Relaxed structures from a DFT study of interstitial H at the inversion domain boundary of the type IDB* on (10-10) in ZnO (P63mc)

They can include metastable forms and reference structures, such as a clean host or a free molecule. Learned potentials proposed many of the starting structures, and made any amorphous part.

A guest at one site (HO144Zn144, charge +1), relaxed in r2SCAN:
289
Lattice="9.7068 0 0 0 10.4233 0 0 0 33.7427" pbc="T T T"
Zn 3.238 5.183 0.85
Zn 6.471 5.183 0.847
Zn 9.705 5.183 0.85
O 0 3.205 0.874
O 3.236 3.205 0.874
O 6.471 3.205 0.878
O 3.238 8.418 0.866
O 6.471 8.422 0.863
O 9.705 8.418 0.866
Zn -0.001 10.395 0.857
Zn 3.237 10.395 0.857
Zn 6.471 10.399 0.862
O 1.618 0.595 1.811
O 4.851 0.597 1.815
O 8.092 0.597 1.815
Zn 1.618 2.572 1.784
Zn 4.852 2.574 1.79
Zn 8.09 2.574 1.79
O 1.618 5.804 1.797
O 4.856 5.808 1.8
O 8.087 5.808 1.799
Zn 1.618 7.78 1.767
Zn 4.857 7.786 1.775
Zn 8.085 7.786 1.775
Zn 1.618 5.157 3.641
Zn 4.867 5.164 3.644
Zn 8.076 5.164 3.644
O 1.618 3.182 3.677
O 4.847 3.186 3.682
O 8.096 3.186 3.682
O 1.618 8.402 3.655
O 4.862 8.414 3.66
O 8.081 8.414 3.66
Zn 1.618 10.376 3.654
Zn 4.859 10.391 3.665
Zn 8.083 10.391 3.665
Zn 3.244 7.766 4.538
Zn 9.698 7.766 4.538
O 0.012 0.572 4.636
O 3.224 0.572 4.636
O 6.471 0.588 4.622
Zn 0.007 2.551 4.593
Zn 3.229 2.551 4.593
Zn 6.471 2.563 4.591
O -0.001 5.791 4.582
O 3.237 5.791 4.582
O 6.471 5.793 4.611
Zn 6.471 7.77 4.581
Zn 3.326 5.194 6.425
Zn 9.617 5.194 6.425
O 0.01 8.341 6.445
O 3.226 8.341 6.445
O 3.244 3.192 6.475
O 6.471 3.191 6.475
O 9.699 3.192 6.475
Zn 6.471 5.172 6.482
O 6.471 8.423 6.455
Zn 3.305 10.327 6.451
Zn 9.638 10.327 6.451
Zn 6.471 10.402 6.493
Zn 1.618 7.588 7.254
O 4.843 0.563 7.417
O 8.1 0.563 7.417
Zn 4.86 2.595 7.392
Zn 8.083 2.595 7.392
O 1.618 5.57 7.417
O 4.869 5.793 7.413
O 8.074 5.793 7.413
Zn 4.868 7.82 7.378
Zn 8.074 7.82 7.378
Zn 1.618 3.181 7.491
O 1.618 0.135 7.602
H 1.618 9.669 8.005
O 1.618 7.907 9.232
O 4.849 7.901 9.339
O 8.093 7.901 9.339
Zn 4.852 0.637 9.395
Zn 8.091 0.637 9.395
O 4.848 2.666 9.354
O 8.094 2.666 9.354
O 1.618 2.767 9.351
Zn 1.618 5.883 9.412
Zn 4.864 5.875 9.386
Zn 8.079 5.875 9.386
Zn 1.618 0.838 9.55
Zn 0.017 8.499 10.242
Zn 3.219 8.499 10.242
O 6.471 0.047 10.29
O 0.012 0.063 10.299
O 3.224 0.063 10.3
Zn 3.284 3.32 10.311
Zn 6.471 3.274 10.272
Zn 9.659 3.32 10.311
O 3.24 5.287 10.288
O 6.471 5.254 10.285
O 9.703 5.287 10.288
Zn 6.471 8.49 10.27
O 0.003 2.659 12.146
O 3.233 2.659 12.146
O 6.471 2.661 12.141
O 0.009 7.886 12.111
O 3.227 7.886 12.111
O 6.471 7.866 12.132
Zn 3.246 0.681 12.197
Zn 6.471 0.686 12.172
Zn 9.697 0.68 12.197
Zn 3.238 5.914 12.182
Zn 6.471 5.892 12.17
Zn 9.705 5.915 12.182
O 4.861 0.045 13.087
O 8.082 0.045 13.087
O 1.618 0.056 13.088
Zn 1.618 3.29 13.098
Zn 4.858 3.283 13.096
Zn 8.085 3.283 13.096
O 1.618 5.267 13.076
O 4.851 5.261 13.078
O 8.092 5.261 13.078
Zn 1.618 8.502 13.083
Zn 4.852 8.49 13.075
Zn 8.091 8.49 13.075
O 4.854 2.648 14.946
O 8.089 2.648 14.946
O 1.618 2.652 14.947
O 1.618 7.862 14.933
O 4.851 7.861 14.931
O 8.092 7.861 14.931
Zn 1.618 0.675 14.973
Zn 4.856 0.67 14.971
Zn 8.087 0.67 14.971
Zn 1.618 5.885 14.965
Zn 4.854 5.884 14.963
Zn 8.089 5.884 14.963
O 0 0.039 15.881
O 3.236 0.039 15.881
O 6.471 0.036 15.884
Zn 3.237 3.275 15.894
Zn 6.471 3.273 15.894
Zn 9.706 3.275 15.894
O 0 5.252 15.877
O 3.236 5.252 15.877
O 6.471 5.251 15.877
Zn 0 8.485 15.885
Zn 3.236 8.485 15.885
Zn 6.471 8.482 15.881
O 0 2.641 17.747
O 3.236 2.641 17.747
O 6.471 2.64 17.747
O 0 7.853 17.74
O 3.236 7.853 17.74
O 6.471 7.853 17.738
Zn 0 0.663 17.762
Zn 3.236 0.663 17.762
Zn 6.471 0.662 17.763
Zn 0 5.876 17.758
Zn 3.236 5.876 17.758
Zn 6.471 5.875 17.758
O 1.618 0.033 18.68
O 4.853 0.033 18.681
O 8.089 0.033 18.681
Zn 1.618 3.268 18.688
Zn 4.854 3.268 18.689
Zn 8.089 3.268 18.689
O 1.618 5.246 18.678
O 4.854 5.246 18.678
O 8.089 5.246 18.678
Zn 1.618 8.479 18.684
Zn 4.854 8.479 18.683
Zn 8.088 8.479 18.683
O 1.618 2.638 20.548
O 4.854 2.638 20.548
O 8.089 2.638 20.548
O 4.854 7.85 20.544
O 1.618 7.85 20.544
O 8.089 7.85 20.544
Zn 1.618 0.66 20.557
Zn 4.854 0.66 20.557
Zn 8.089 0.66 20.557
Zn 1.618 5.872 20.555
Zn 4.854 5.872 20.555
Zn 8.089 5.872 20.555
O 0 0.033 21.479
O 3.236 0.033 21.479
O 6.471 0.033 21.48
Zn 0 3.271 21.478
Zn 3.236 3.271 21.478
Zn 6.471 3.271 21.479
O 0 5.245 21.478
O 3.236 5.245 21.478
O 6.471 5.245 21.478
Zn 0 8.482 21.475
Zn 3.236 8.482 21.475
Zn 6.471 8.482 21.475
O 0 2.635 23.345
O 3.236 2.635 23.345
O 6.471 2.636 23.345
O 0 7.847 23.343
O 3.236 7.847 23.343
O 6.471 7.847 23.343
Zn 0 0.656 23.359
Zn 3.236 0.656 23.359
Zn 6.471 0.656 23.359
Zn 0 5.867 23.358
Zn 3.236 5.867 23.358
Zn 6.471 5.867 23.358
O 1.618 0.054 24.267
O 4.854 0.054 24.267
O 8.089 0.054 24.267
Zn 1.618 3.236 24.256
Zn 4.854 3.236 24.256
Zn 8.089 3.236 24.256
O 1.618 5.265 24.266
O 4.854 5.265 24.266
O 8.089 5.265 24.266
Zn 1.618 8.449 24.254
Zn 4.854 8.449 24.254
Zn 8.089 8.449 24.254
Zn 1.618 0.02 26.234
Zn 4.854 0.02 26.233
Zn 8.089 0.02 26.233
O 1.618 3.203 26.225
O 4.854 3.203 26.225
O 8.089 3.203 26.225
Zn 1.618 5.232 26.232
Zn 4.853 5.232 26.232
Zn 8.089 5.232 26.232
O 1.618 8.415 26.223
O 4.853 8.415 26.223
O 8.089 8.415 26.223
O 0 0.62 27.148
O 3.236 0.62 27.148
O 6.471 0.62 27.148
Zn 0 2.6 27.131
Zn 3.236 2.6 27.131
Zn 6.471 2.6 27.13
O 0 5.832 27.146
O 3.236 5.832 27.146
O 6.471 5.832 27.145
Zn 0 7.812 27.128
Zn 3.236 7.812 27.128
Zn 6.471 7.812 27.128
O 0 3.22 29.014
O 3.236 3.22 29.014
O 6.471 3.22 29.014
Zn 0.001 5.194 29.009
Zn 3.236 5.194 29.009
Zn 6.471 5.194 29.009
O 0.001 8.432 29.011
O 3.236 8.432 29.011
O 6.471 8.432 29.011
Zn 0 10.407 29.012
Zn 3.236 10.407 29.012
Zn 6.471 10.407 29.012
O 1.618 0.614 29.946
O 4.854 0.614 29.946
O 8.089 0.614 29.946
Zn 1.618 2.592 29.934
Zn 4.854 2.592 29.934
Zn 8.089 2.592 29.934
O 1.618 5.826 29.943
O 4.854 5.826 29.941
O 8.089 5.826 29.941
Zn 1.618 7.804 29.931
Zn 4.854 7.804 29.93
Zn 8.089 7.804 29.93
O 1.618 3.216 31.815
O 4.854 3.216 31.815
O 8.089 3.216 31.815
Zn 1.618 5.193 31.799
Zn 4.854 5.193 31.797
Zn 8.089 5.193 31.797
O 1.618 8.428 31.811
O 4.854 8.429 31.809
O 8.089 8.429 31.809
Zn 1.618 10.405 31.803
Zn 4.854 10.406 31.804
Zn 8.088 10.406 31.804
O 0 0.608 32.749
O 3.236 0.608 32.749
Zn 0 2.585 32.732
Zn 3.236 2.585 32.732
Zn 6.471 2.586 32.734
O 0 5.819 32.742
O 3.236 5.819 32.742
O 6.471 5.82 32.741
Zn -0.001 7.797 32.725
Zn 3.237 7.797 32.725
Zn 6.471 7.798 32.724
O 6.471 0.609 32.752

A guest at one site (HO144Zn144, charge +1), relaxed in r2SCAN:
289
Lattice="9.7068 0 0 0 10.4233 0 0 0 33.7427" pbc="T T T"
Zn 3.238 5.19 0.85
Zn 6.471 5.188 0.846
Zn 9.705 5.19 0.85
O 0 3.212 0.878
O 3.236 3.212 0.878
O 6.471 3.211 0.884
O 3.238 8.424 0.869
O 6.471 8.427 0.867
O 9.705 8.424 0.869
Zn 0 10.401 0.854
Zn 3.236 10.401 0.854
Zn 6.471 10.405 0.854
O 1.618 0.602 1.808
O 4.852 0.605 1.805
O 8.09 0.605 1.805
Zn 1.618 2.579 1.789
Zn 4.85 2.582 1.797
Zn 8.092 2.582 1.797
O 1.618 5.814 1.797
O 4.857 5.815 1.799
O 8.086 5.815 1.799
Zn 1.618 7.791 1.772
Zn 4.857 7.793 1.78
Zn 8.086 7.793 1.78
Zn 1.618 5.157 3.635
Zn 4.87 5.168 3.641
Zn 8.073 5.168 3.641
O 1.618 3.185 3.684
O 4.844 3.193 3.692
O 8.099 3.193 3.692
O 1.618 8.421 3.66
O 4.859 8.42 3.668
O 8.084 8.42 3.668
Zn 1.618 10.399 3.656
Zn 4.861 10.4 3.652
Zn 8.082 10.4 3.652
Zn 3.237 7.774 4.54
Zn 9.706 7.774 4.54
O 0.001 0.584 4.625
O 3.235 0.584 4.625
O 6.471 0.592 4.613
Zn 0.01 2.568 4.62
Zn 3.226 2.568 4.62
Zn 6.471 2.567 4.595
O 0 5.804 4.57
O 3.236 5.804 4.57
O 6.471 5.798 4.615
Zn 6.471 7.775 4.583
Zn 3.334 5.243 6.413
Zn 9.609 5.243 6.413
Zn 3.348 10.278 6.425
Zn 9.595 10.278 6.425
O 0.018 3.227 6.498
O 3.218 3.227 6.498
O 6.471 3.183 6.483
Zn 6.471 5.16 6.482
O 0.009 8.326 6.465
O 3.228 8.326 6.465
O 6.471 8.43 6.459
Zn 6.471 10.413 6.484
H 1.618 1.358 6.99
O 1.618 0.457 7.348
O 4.845 0.567 7.407
O 8.097 0.567 7.407
Zn 4.839 2.604 7.39
Zn 8.103 2.604 7.39
O 1.618 5.591 7.441
O 4.877 5.792 7.418
O 8.066 5.792 7.418
Zn 1.618 7.728 7.373
Zn 4.884 7.814 7.395
Zn 8.059 7.814 7.395
Zn 1.618 3.466 7.597
O 1.618 7.862 9.316
Zn 4.858 0.629 9.385
Zn 8.085 0.629 9.385
Zn 1.618 0.733 9.386
O 1.618 2.716 9.354
O 4.85 2.654 9.353
O 8.093 2.654 9.353
Zn 4.86 5.852 9.395
Zn 8.083 5.852 9.395
O 4.85 7.88 9.351
O 8.092 7.88 9.351
Zn 1.618 5.879 9.462
O 6.471 0.029 10.283
O 0.025 0.052 10.255
O 3.211 0.052 10.255
Zn 3.272 3.271 10.317
Zn 6.471 3.26 10.272
Zn 9.671 3.271 10.317
O 3.245 5.245 10.296
O 6.471 5.24 10.29
O 9.698 5.245 10.296
Zn 0.005 8.493 10.262
Zn 3.231 8.493 10.262
Zn 6.471 8.473 10.282
O 6.471 2.642 12.14
O 6.471 7.847 12.141
O 0.004 7.863 12.122
O 3.232 7.863 12.122
Zn 0.002 0.657 12.164
Zn 3.234 0.657 12.164
Zn 6.471 0.668 12.169
O 0.002 2.632 12.156
O 3.234 2.632 12.156
Zn 3.241 5.889 12.185
Zn 6.471 5.873 12.175
Zn 9.701 5.889 12.185
O 1.618 0.029 13.074
O 4.851 0.029 13.069
O 8.091 0.029 13.069
Zn 1.618 3.268 13.1
Zn 4.858 3.262 13.097
Zn 8.084 3.262 13.097
O 1.618 5.246 13.077
O 4.853 5.24 13.083
O 8.089 5.24 13.083
Zn 1.618 8.476 13.087
Zn 4.853 8.474 13.083
Zn 8.09 8.474 13.083
O 1.618 2.631 14.949
O 4.854 2.628 14.947
O 8.088 2.628 14.947
O 1.618 7.842 14.938
O 4.852 7.843 14.937
O 8.091 7.843 14.937
Zn 1.618 0.654 14.959
Zn 4.853 0.651 14.957
Zn 8.09 0.651 14.957
Zn 1.618 5.865 14.966
Zn 4.854 5.866 14.967
Zn 8.088 5.866 14.967
O 0.001 0.022 15.874
O 3.235 0.022 15.874
O 6.471 0.021 15.872
Zn 3.237 3.256 15.893
Zn 6.471 3.255 15.894
Zn 9.706 3.256 15.893
O 0 5.234 15.879
O 3.236 5.234 15.879
O 6.471 5.233 15.88
Zn 0.001 8.468 15.887
Zn 3.235 8.468 15.887
Zn 6.471 8.467 15.884
O 0 2.625 17.748
O 3.236 2.625 17.748
O 6.471 2.625 17.748
O 0 7.838 17.743
O 3.236 7.838 17.743
O 6.471 7.838 17.741
Zn 0 0.648 17.755
Zn 3.236 0.648 17.755
Zn 6.471 0.647 17.753
Zn 0 5.86 17.759
Zn 3.236 5.86 17.759
Zn 6.471 5.86 17.76
O 1.618 0.02 18.676
O 4.854 0.02 18.676
O 8.089 0.02 18.676
Zn 1.618 3.254 18.688
Zn 4.854 3.254 18.688
Zn 8.089 3.254 18.688
O 1.618 5.231 18.679
O 4.853 5.231 18.679
O 8.089 5.231 18.679
Zn 1.618 8.466 18.685
Zn 4.854 8.466 18.684
Zn 8.089 8.466 18.684
O 1.618 2.627 20.549
O 4.854 2.626 20.549
O 8.089 2.626 20.549
O 1.618 7.839 20.546
O 4.854 7.839 20.545
O 8.089 7.839 20.545
Zn 1.618 0.648 20.553
Zn 4.854 0.648 20.552
Zn 8.089 0.648 20.552
Zn 1.618 5.86 20.555
Zn 4.853 5.86 20.555
Zn 8.089 5.86 20.555
O 0 0.023 21.477
O 3.236 0.023 21.477
O 6.471 0.023 21.477
Zn 0 3.26 21.478
Zn 3.236 3.26 21.478
Zn 6.471 3.26 21.478
O 0 5.235 21.478
O 3.236 5.235 21.478
O 6.471 5.235 21.478
Zn 0 8.472 21.475
Zn 3.236 8.472 21.475
Zn 6.471 8.472 21.475
O 0 2.628 23.346
O 3.236 2.628 23.346
O 6.471 2.628 23.346
O 0 7.84 23.344
O 3.236 7.84 23.344
O 6.471 7.84 23.344
Zn 0 0.648 23.355
Zn 3.236 0.648 23.355
Zn 6.471 0.648 23.356
Zn 0 5.86 23.357
Zn 3.236 5.86 23.357
Zn 6.471 5.86 23.357
O 1.618 0.047 24.265
O 4.854 0.047 24.265
O 8.089 0.047 24.265
Zn 1.618 3.23 24.257
Zn 4.853 3.23 24.257
Zn 8.089 3.23 24.257
O 1.618 5.258 24.266
O 4.853 5.258 24.266
O 8.089 5.258 24.266
Zn 1.618 8.442 24.254
Zn 4.854 8.442 24.254
Zn 8.089 8.442 24.254
Zn 1.618 0.017 26.231
Zn 4.854 0.017 26.231
Zn 8.089 0.017 26.231
O 1.618 3.2 26.226
O 4.854 3.2 26.226
O 8.089 3.2 26.226
Zn 1.618 5.229 26.231
Zn 4.853 5.229 26.231
Zn 8.089 5.229 26.231
O 1.618 8.412 26.224
O 4.853 8.412 26.224
O 8.089 8.412 26.224
O 0 0.618 27.146
O 3.236 0.618 27.146
O 6.471 0.618 27.146
Zn 0 2.598 27.132
Zn 3.236 2.598 27.132
Zn 6.471 2.598 27.132
O 0 5.83 27.145
O 3.236 5.83 27.145
O 6.471 5.83 27.145
Zn 0 7.81 27.129
Zn 3.236 7.81 27.129
Zn 6.471 7.81 27.129
O 0 3.22 29.015
O 3.236 3.22 29.015
O 6.471 3.22 29.015
Zn 0.001 5.194 29.009
Zn 3.235 5.194 29.009
Zn 6.471 5.194 29.008
O 0 8.432 29.012
O 3.236 8.432 29.012
O 6.471 8.432 29.011
Zn 0 10.407 29.01
Zn 3.236 10.407 29.01
Zn 6.471 10.407 29.01
O 1.618 0.615 29.944
O 4.854 0.616 29.944
O 8.089 0.616 29.944
Zn 1.618 2.593 29.936
Zn 4.854 2.594 29.936
Zn 8.089 2.594 29.936
O 1.618 5.827 29.943
O 4.854 5.827 29.941
O 8.089 5.827 29.941
Zn 1.618 7.805 29.932
Zn 4.854 7.805 29.931
Zn 8.089 7.805 29.931
O 1.618 3.219 31.817
O 4.854 3.219 31.818
O 8.088 3.219 31.818
Zn 1.618 5.196 31.799
Zn 4.853 5.196 31.797
Zn 8.09 5.196 31.797
O 1.618 8.431 31.812
O 4.854 8.432 31.811
O 8.089 8.432 31.811
Zn 1.618 10.409 31.801
Zn 4.854 10.409 31.801
Zn 8.089 10.409 31.801
O 0.001 0.612 32.746
O 3.236 0.612 32.746
O 6.471 0.613 32.746
Zn 0 2.59 32.735
Zn 3.236 2.59 32.735
Zn 6.471 2.59 32.738
O 0 5.824 32.742
O 3.236 5.824 32.742
O 6.471 5.824 32.74
Zn -0.001 7.801 32.727
Zn 3.237 7.801 32.727
Zn 6.471 7.802 32.726
